Relaxed crystal structures

Sr2MnVO6 (Fm-3m), relaxed in PBE+U:
{"group": "Fm-3m", "cell": {"a": 7.821}, "sites": [["Sr", "8c", 0.25, 0.25, 0.25], ["Mn", "4a", 0, 0, 0], ["V", "4b", 0.5, 0.5, 0.5], ["O", "24e", 0.2584, 0, 0]]}
